Relaxed structures from a DFT study of randomly placed Si atoms on W sites in W2N (I41/amd); 12.0 per 100 lattice sites, or 18% of the W sites

They can include metastable forms, forms that only their symmetry keeps from distorting, and reference structures, such as a clean host or a free molecule. Many lattices were held, and may come from another functional. Learned potentials proposed many of the starting structures, and made any amorphous part.

A periodic cell (64 N, 23 Si and 105 W atoms), relaxed in PBEsol with the lattice free:
192
Lattice="-8.561 -4.2477 7.7621 -8.515 4.2724 -7.6982 0.0472 -12.9089 -7.8011" pbc="T T T"
N -8.48 -6.531 -13.549
W -8.437 -8.66 -13.431
W -6.371 -8.615 -11.784
N -6.3 -10.75 -11.672
W -10.51 -8.585 -11.724
N -6.483 -6.48 -11.684
N -10.492 -10.805 -11.464
Si -12.511 -10.874 -11.37
W -8.459 -10.847 -11.444
W -8.53 -6.55 -11.361
W -8.381 -2.202 -11.418
W -12.738 -8.791 -10.019
N -6.284 -4.43 -9.881
N -10.665 -8.901 -9.7
W -8.544 -8.705 -9.748
N -6.46 -8.594 -9.69
W -8.379 -4.277 -9.67
N -10.459 -4.071 -9.667
W -8.389 -0.017 -9.734
W -6.359 -10.701 -9.598
W -6.488 -6.514 -9.561
W -10.817 -10.9 -9.334
W -10.259 -2.097 -9.295
Si -10.968 -6.464 -9.046
N -4.2 -8.514 -8.559
Si -7.978 -2.118 -8.339
Si -12.924 -10.658 -7.977
W -8.722 -6.544 -7.944
W -8.737 2.23 -7.9
N -0.09 -12.776 -7.814
W -8.392 -10.823 -7.793
W -4.224 -10.514 -7.833
N -12.804 -8.793 -7.793
Si -12.935 -6.952 -7.819
W -4.282 -6.565 -7.819
N -4.349 -4.359 -7.763
W -6.379 -12.736 -7.66
N -4.265 -12.611 -7.692
W -6.247 -8.665 -7.653
W -10.563 -8.583 -7.669
W -6.423 -4.385 -7.672
W -6.537 0.08 -7.732
N -8.692 0.227 -7.654
Si -10.166 -12.903 -7.583
W -2.173 -12.752 -7.642
N -8.432 -8.668 -7.628
N -8.593 -4.534 -7.63
W -10.668 -4.352 -7.609
W -10.766 -0.031 -7.468
W -10.565 -10.804 -6.165
W -14.887 -10.85 -6.059
W -2.121 -10.689 -6.102
W -6.561 -2.077 -6.1
N -4.56 -2.046 -6.052
N -12.712 -10.781 -6.018
N -12.761 -6.505 -5.966
W -6.361 -6.53 -5.965
W -14.856 -6.431 -6.036
W -10.738 -2.083 -5.982
W -6.293 -10.736 -5.875
W -2.166 -6.615 -5.872
W -10.67 -6.478 -5.887
N -12.797 -2.312 -5.944
W -6.527 2.133 -5.936
N -4.2 -10.789 -5.763
N -8.511 -6.497 -5.81
N -8.632 2.099 -5.776
W -4.248 -13.003 -5.667
W -12.724 -12.891 -5.705
N -8.447 -10.699 -5.693
W -12.69 -8.677 -5.692
W -4.211 -8.563 -5.722
N -4.257 -6.446 -5.735
N -8.639 -2.19 -5.664
W -10.835 2.184 -5.718
W -12.757 -4.346 -5.62
W -8.545 -4.302 -5.616
W -8.563 -0.07 -5.621
W -8.38 -8.678 -5.526
W -8.365 -12.738 -5.334
Si -12.38 0.213 -5.296
Si -4.049 -4.658 -5.101
Si -10.573 -12.592 -4.287
W -14.888 -8.644 -4.228
W -6.44 -4.305 -4.16
Si -6.261 -13.134 -4.133
N -10.847 -10.779 -4.054
N -1.996 -10.752 -4.083
W -1.769 -4.393 -4.098
W -14.93 -4.305 -4.108
N -6.529 -14.999 -3.956
W -1.988 -8.595 -4.021
N -6.324 -2.157 -3.985
W -6.354 -0.005 -4.027
W -12.902 -10.699 -3.852
N -6.005 -10.641 -3.851
W -10.673 -8.688 -3.912
W -6.338 -8.615 -3.93
N -14.818 -6.467 -3.891
N -6.272 -6.433 -3.889
W -10.57 -4.329 -3.894
N -14.726 -2.037 -3.932
W -12.69 -2.006 -3.862
W -12.689 -6.52 -3.809
N -10.549 -6.503 -3.829
N -1.942 -6.462 -3.78
N -10.521 -2.205 -3.844
W -8.388 -6.464 -3.671
W -4.254 2.032 -3.677
W -3.996 -10.731 -3.626
W -8.465 -2.192 -3.576
Si -4.339 -1.839 -3.601
W -10.419 -0.087 -3.58
Si -8.391 -10.112 -2.954
Si -4.707 -6.524 -2.895
Si -12.575 -12.868 -2.576
W -4.196 -4.14 -2.427
N -10.678 -12.808 -2.315
W -8.506 -12.688 -2.316
Si -8.272 -0.061 -2.25
N -6.396 -12.907 -2.199
W -12.801 -4.191 -2.203
W -12.75 -8.729 -2.085
Si -14.701 -6.802 -2.078
N -14.858 -4.118 -2.069
N -6.274 -4.114 -2.108
N -14.97 0.077 -2.061
W -10.669 -10.641 -1.98
W -4.051 -8.748 -1.978
W -8.379 -4.437 -1.956
N -2.09 -4.333 -1.953
W -12.82 -0.018 -1.966
W -4.25 0.03 -1.956
W -6.425 -15.023 -1.857
W -10.551 -14.913 -1.905
N -6.075 -8.737 -1.927
Si -2.164 -2.44 -1.859
W -15.041 -2.064 -1.901
N -6.389 0.089 -1.911
N -2.141 0.157 -1.926
W -6.125 -10.79 -1.805
N -10.636 -4.311 -1.785
W -10.828 -2.187 -1.758
W -6.246 -2.096 -1.823
N -10.691 -8.55 -1.68
W -10.604 -6.42 -1.737
Si -8.743 -8.16 -1.548
N -10.834 -0.13 -1.488
Si -6.878 -6.469 -1.223
N -8.484 -0.054 -0.473
W -4.442 -6.318 -0.355
Si -4.293 -2.385 -0.384
W -13.026 -6.454 -0.319
N -4.318 -4.224 -0.273
W -8.557 -14.901 -0.194
W -8.507 -10.817 -0.158
W -8.418 -2.186 -0.187
W -6.622 -12.884 -0.075
W -10.637 -12.781 -0.112
N -12.923 -4.345 -0.137
W -13.053 -2.186 -0.075
N -4.31 -8.394 0.037
W -6.374 -8.552 0.106
N -8.73 -4.257 0.058
W -6.416 -4.254 0.05
W -15.062 -0.106 0.082
N -13.027 -0.096 0.066
N -8.802 -8.61 0.27
W -8.874 -6.344 0.327
W -10.808 -4.331 0.323
N -8.59 -12.843 0.536
W -10.952 -8.415 0.543
N -4.322 -1.983 1.331
W -10.656 -1.999 1.7
W -6.386 -2.025 1.705
W -6.393 -6.397 1.751
N -8.525 -10.678 1.88
N -8.555 -1.903 1.885
Si -8.434 -8.852 2.028
W -12.985 -4.149 1.953
N -12.861 -2.047 2.005
W -11.222 -6.375 2.13
W -8.496 -4.199 2.079
Si -8.562 -12.964 2.306
N -8.354 -6.21 2.373
W -6.101 -4.124 3.516
W -10.795 -4.262 3.751
N -10.744 -2.19 3.816
W -8.624 -2.239 3.976
N -10.348 -6.463 4.081
Si -8.574 -6.378 4.139
W -8.572 -4.176 5.651
